Relaxed structures from a DFT study of Y on Rh's site in Rh (Fm-3m)

They can include metastable forms and reference structures, such as a clean host or a free molecule. Learned potentials proposed many of the starting structures, and made any amorphous part.

A periodic cell (Rh107Y), relaxed in PBEsol:
108
Lattice="0 0 11.3391 11.3391 0 0 0 11.3391 0" pbc="T T T"
Rh 1.888 0.003 1.884
Rh 5.621 0.003 1.933
Rh 9.494 0.003 1.933
Rh 0.005 1.898 1.891
Rh 3.77 1.898 1.891
Rh 7.557 1.94 1.933
Rh 1.888 3.785 1.892
Rh 5.662 3.79 1.892
Rh 9.452 3.79 1.891
Rh 0 5.673 1.892
Rh 3.775 5.673 1.892
Rh 7.557 5.673 1.885
Rh 1.888 7.561 1.892
Rh 5.662 7.556 1.891
Rh 9.452 7.556 1.891
Rh 0.005 9.447 1.892
Rh 3.77 9.447 1.891
Rh 7.557 9.406 1.933
Rh 0.024 0.003 3.803
Rh 3.751 0.003 3.803
Rh 7.557 0.003 3.764
Rh 1.888 1.899 3.778
Rh 5.662 1.899 3.783
Rh 9.452 1.899 3.783
Rh -0.001 3.784 3.777
Rh 3.776 3.784 3.777
Rh 7.557 3.81 3.803
Rh 1.888 5.673 3.78
Rh 5.661 5.673 3.778
Rh 9.453 5.673 3.778
Rh 7.557 7.536 3.803
Rh -0.001 7.561 3.777
Rh 3.776 7.561 3.777
Rh 1.888 9.446 3.778
Rh 5.662 9.447 3.783
Rh 9.452 9.447 3.783
Rh 1.888 0.003 5.666
Rh 5.669 0.003 5.666
Rh 9.446 0.003 5.666
Rh 0 1.899 5.666
Rh 3.776 1.899 5.666
Rh 7.557 1.891 5.666
Rh 1.888 3.786 5.666
Rh 5.661 3.785 5.666
Rh 9.453 3.785 5.666
Rh 0.001 5.673 5.666
Rh 3.774 5.673 5.666
Rh 7.557 5.673 5.666
Rh 1.888 7.559 5.666
Rh 5.661 7.561 5.666
Rh 9.453 7.561 5.666
Rh 0 9.447 5.666
Rh 3.776 9.447 5.666
Rh 7.557 9.454 5.666
Rh 0.024 0.003 7.529
Rh 3.751 0.003 7.529
Rh 5.662 1.898 7.549
Rh 9.452 1.898 7.548
Rh 7.557 3.81 7.529
Rh 7.557 7.536 7.529
Rh 5.662 9.447 7.549
Rh 9.452 9.447 7.549
Rh 7.557 0.003 7.568
Rh 1.888 1.899 7.554
Rh -0.001 3.784 7.554
Rh 3.776 3.784 7.554
Rh 1.888 5.673 7.552
Rh 5.661 5.673 7.554
Rh 9.453 5.673 7.554
Rh -0.001 7.561 7.554
Rh 3.776 7.561 7.554
Rh 1.888 9.447 7.554
Rh 1.888 0.003 9.447
Rh 5.621 0.003 9.399
Rh 9.494 0.003 9.399
Rh 0.005 1.899 9.44
Rh 3.77 1.899 9.44
Rh 7.557 1.94 9.399
Rh 1.888 3.785 9.44
Rh 5.662 3.79 9.44
Rh 9.452 3.79 9.44
Rh 0 5.673 9.439
Rh 3.776 5.673 9.439
Rh 7.557 5.673 9.447
Rh 1.888 7.561 9.44
Rh 5.662 7.556 9.44
Rh 9.452 7.556 9.44
Rh 0.005 9.447 9.44
Rh 3.77 9.447 9.44
Rh 7.557 9.406 9.399
Rh 3.79 0.003 11.335
Y 7.557 0.003 11.335
Rh 11.325 0.003 11.335
Rh 1.888 1.891 11.335
Rh 5.621 1.94 11.336
Rh 9.494 1.94 11.336
Rh 0.024 3.81 11.335
Rh 3.751 3.81 11.336
Rh 7.557 3.771 11.335
Rh 1.888 5.673 11.335
Rh 5.669 5.673 11.335
Rh 9.446 5.673 11.335
Rh 0.024 7.536 11.335
Rh 3.751 7.536 11.336
Rh 7.557 7.575 11.335
Rh 5.621 9.406 11.335
Rh 9.494 9.406 11.336
Rh 1.888 9.454 11.335
